Relaxed structures from a DFT study of Ag at the (10-11)[1-210] symmetric tilt grain boundary in hcp Ru

They can include metastable forms and reference structures, such as a clean host or a free molecule. Learned potentials proposed many of the starting structures, and made any amorphous part.

A bicrystal and its third vector (AgRu139), relaxed in r2SCAN:
140
Lattice="6.7603 -4.8633 0 6.7603 4.8633 0 0 0 28.8943" pbc="T T T"
Ru 6.082 -2.668 0
Ru 8.789 -2.665 0
Ru 2.025 -0.425 0
Ru 4.73 -0.427 0
Ru 7.434 -0.427 0
Ru 10.139 -0.425 0
Ru 12.842 -0.425 0
Ru 4.73 2.196 0
Ru 7.434 2.196 0
Ru 10.136 2.198 0
Ru 7.434 -4.096 1.887
Ru 3.378 0.767 1.888
Ru 6.082 0.766 1.888
Ru 8.786 0.767 1.888
Ru 11.49 0.767 1.887
Ru 4.73 -1.518 2.277
Ru 7.433 -1.518 2.277
Ru 10.138 -1.518 2.275
Ru 6.082 3.343 2.277
Ru 8.786 3.345 2.275
Ru 6.082 -3.008 3.979
Ru 8.786 -3.009 3.976
Ru 4.73 1.856 3.976
Ru 7.435 1.856 3.976
Ru 10.138 1.855 3.976
Ru 0.673 -0.391 4.296
Ru 3.378 -0.392 4.296
Ru 6.082 -0.392 4.297
Ru 8.786 -0.392 4.296
Ru 11.491 -0.391 4.296
Ru 4.729 -1.878 6.018
Ru 7.435 -1.878 6.018
Ru 10.14 -1.877 6.018
Ru 6.082 2.986 6.021
Ru 8.784 2.986 6.018
Ru 6.082 -4.124 6.364
Ru 2.026 0.741 6.362
Ru 4.731 0.744 6.363
Ru 7.433 0.744 6.363
Ru 10.138 0.741 6.362
Ru 6.083 -0.756 8.075
Ru 3.379 -0.749 8.065
Ru 8.786 -0.75 8.065
Ru 11.488 -0.747 8.067
Ru 7.437 4.116 8.067
Ru 4.73 -2.99 8.412
Ru 7.435 -2.99 8.412
Ru 3.377 1.867 8.414
Ru 6.083 1.864 8.417
Ru 8.788 1.867 8.414
Ru 2.022 0.389 10.146
Ru 4.728 0.381 10.129
Ru 7.438 0.381 10.128
Ru 10.144 0.389 10.146
Ru 12.843 0.374 10.14
Ru 3.374 -1.861 10.452
Ru 6.082 -1.868 10.459
Ru 8.791 -1.861 10.452
Ru 4.725 2.996 10.454
Ru 7.439 2.996 10.454
Ru 4.719 -3.369 12.141
Ru 7.446 -3.368 12.141
Ru 3.372 1.515 12.172
Ru 6.083 1.513 12.152
Ru 8.793 1.515 12.172
Ru 4.725 -0.727 12.503
Ru 7.44 -0.727 12.503
Ru 2.028 -0.785 12.558
Ru 10.137 -0.785 12.558
Ru 6.083 4.088 12.553
Ru 3.325 -2.238 14.448
Ag 6.083 -2.205 14.447
Ru 8.84 -2.238 14.448
Ru 0.682 0.374 14.448
Ru 3.392 0.377 14.447
Ru 6.082 0.447 14.448
Ru 8.773 0.377 14.447
Ru 11.483 0.374 14.448
Ru 4.699 2.645 14.448
Ru 7.466 2.645 14.448
Ru 2.028 -0.785 16.337
Ru 10.137 -0.785 16.337
Ru 6.082 4.088 16.342
Ru 4.725 -0.727 16.393
Ru 7.439 -0.727 16.393
Ru 3.372 1.515 16.722
Ru 6.082 1.514 16.743
Ru 8.793 1.515 16.722
Ru 4.719 -3.368 16.754
Ru 7.446 -3.368 16.754
Ru 3.374 -1.862 18.443
Ru 6.082 -1.868 18.436
Ru 8.791 -1.862 18.443
Ru 4.725 2.996 18.442
Ru 7.439 2.996 18.442
Ru 2.021 0.388 18.749
Ru 10.143 0.388 18.749
Ru 4.727 0.38 18.766
Ru 7.437 0.38 18.766
Ru 12.842 0.374 18.755
Ru 4.729 -2.992 20.483
Ru 7.435 -2.991 20.483
Ru 3.376 1.866 20.48
Ru 6.082 1.862 20.477
Ru 8.788 1.866 20.48
Ru 3.378 -0.751 20.83
Ru 6.082 -0.757 20.82
Ru 8.786 -0.75 20.83
Ru 11.488 -0.748 20.828
Ru 7.436 4.116 20.828
Ru 6.082 -4.123 22.53
Ru 2.026 0.741 22.533
Ru 4.732 0.744 22.532
Ru 7.433 0.744 22.532
Ru 10.139 0.741 22.533
Ru 4.729 -1.877 22.877
Ru 7.435 -1.877 22.877
Ru 10.14 -1.876 22.877
Ru 6.082 2.987 22.874
Ru 8.785 2.987 22.877
Ru 0.673 -0.391 24.599
Ru 3.378 -0.392 24.6
Ru 6.082 -0.392 24.598
Ru 8.786 -0.392 24.6
Ru 11.491 -0.391 24.599
Ru 6.082 -3.008 24.916
Ru 8.786 -3.009 24.919
Ru 4.73 1.855 24.919
Ru 7.434 1.855 24.919
Ru 10.138 1.854 24.919
Ru 4.731 -1.519 26.618
Ru 7.434 -1.519 26.618
Ru 10.138 -1.52 26.62
Ru 6.082 3.342 26.619
Ru 8.787 3.344 26.62
Ru 7.434 -4.096 27.009
Ru 3.378 0.767 27.007
Ru 6.082 0.766 27.007
Ru 8.786 0.767 27.007
Ru 11.49 0.767 27.009

A bicrystal and its third vector (AgRu83), relaxed in r2SCAN:
84
Lattice="4.0562 -4.8633 0 4.0562 4.8633 0 0.0001 0 28.9183" pbc="T T T"
Ru 3.38 -2.663 0.002
Ru 2.028 -0.419 0.002
Ru 4.732 -0.419 0.001
Ru 7.436 -0.424 0.002
Ru 2.024 2.2 0.002
Ru 4.737 2.2 0.002
Ru 0.676 0.773 1.889
Ru 3.38 0.77 1.89
Ru 6.084 0.773 1.889
Ru 2.027 -1.514 2.276
Ru 4.733 -1.514 2.276
Ru 3.38 3.35 2.279
Ru 3.38 -3.003 3.976
Ru 2.027 1.86 3.979
Ru 4.734 1.86 3.979
Ru 0.676 -0.388 4.296
Ru 3.38 -0.387 4.297
Ru 6.084 -0.388 4.296
Ru 2.027 -1.873 6.021
Ru 4.733 -1.873 6.021
Ru 3.38 2.99 6.019
Ru 2.029 0.746 6.364
Ru 4.731 0.746 6.364
Ru 7.436 0.745 6.362
Ru 3.38 -0.751 8.07
Ru 0.678 -0.741 8.07
Ru 6.082 -0.741 8.07
Ru 4.733 -2.984 8.412
Ru 3.38 1.863 8.42
Ru 6.084 1.879 8.412
Ru 2.02 0.39 10.141
Ru 4.741 0.39 10.141
Ru 7.436 0.384 10.136
Ru 3.38 -1.862 10.46
Ru 6.086 -1.861 10.452
Ru 4.73 3.002 10.452
Ru 4.74 -3.362 12.146
Ru 6.076 1.502 12.146
Ru 3.38 1.518 12.177
Ru 2.02 -0.734 12.515
Ru 4.74 -0.734 12.515
Ru 7.436 -0.768 12.559
Ag 3.38 -2.228 14.461
Ru 6.142 -2.232 14.46
Ru 0.688 0.361 14.461
Ru 3.38 0.402 14.461
Ru 6.072 0.361 14.461
Ru 4.674 2.632 14.461
Ru 7.436 -0.768 16.362
Ru 2.02 -0.734 16.406
Ru 4.741 -0.734 16.407
Ru 3.38 1.518 16.744
Ru 4.74 -3.361 16.775
Ru 6.077 1.502 16.775
Ru 3.38 -1.862 18.462
Ru 6.086 -1.861 18.469
Ru 4.73 3.002 18.469
Ru 2.02 0.39 18.781
Ru 4.741 0.39 18.781
Ru 7.436 0.384 18.785
Ru 4.733 -2.984 20.51
Ru 3.38 1.863 20.502
Ru 6.084 1.879 20.51
Ru 3.38 -0.751 20.851
Ru 0.678 -0.741 20.852
Ru 6.082 -0.741 20.852
Ru 2.029 0.746 22.557
Ru 4.732 0.746 22.557
Ru 7.436 0.745 22.559
Ru 2.027 -1.873 22.9
Ru 4.734 -1.873 22.9
Ru 3.38 2.99 22.902
Ru 0.676 -0.388 24.625
Ru 3.38 -0.387 24.624
Ru 6.085 -0.388 24.625
Ru 3.38 -3.002 24.946
Ru 2.027 1.86 24.943
Ru 4.734 1.86 24.943
Ru 2.027 -1.514 26.645
Ru 4.733 -1.514 26.645
Ru 3.38 3.35 26.642
Ru 0.676 0.773 27.032
Ru 3.38 0.77 27.032
Ru 6.084 0.773 27.032

A bicrystal and its third vector (AgRu27), relaxed in r2SCAN:
28
Lattice="2.7041 0 0 -1.352 4.8633 0 0.0001 0 29.0239" pbc="T T T"
Ru 2.025 2.203 0.001
Ru 0.673 4.448 0.001
Ru 0.673 0.776 1.89
Ru 0.673 3.353 2.277
Ru 2.025 1.866 3.98
Ru -0.679 4.481 4.294
Ru 0.673 3 6.022
Ru 2.025 0.755 6.363
Ru -0.679 4.131 8.067
Ru 0.673 1.885 8.416
Ru 2.025 0.392 10.157
Ru -0.679 3.011 10.449
Ru 0.673 1.502 12.141
Ru 0.673 4.162 12.519
Ru 0.673 0.273 14.513
Ag -0.679 2.558 14.513
Ru 0.673 4.162 16.507
Ru 0.673 1.502 16.885
Ru -0.679 3.011 18.578
Ru 2.025 0.393 18.87
Ru 0.673 1.885 20.61
Ru -0.679 4.131 20.959
Ru 2.025 0.755 22.663
Ru 0.673 3 23.004
Ru -0.679 4.481 24.732
Ru 2.025 1.866 25.047
Ru 0.673 3.353 26.75
Ru 0.673 0.776 27.136
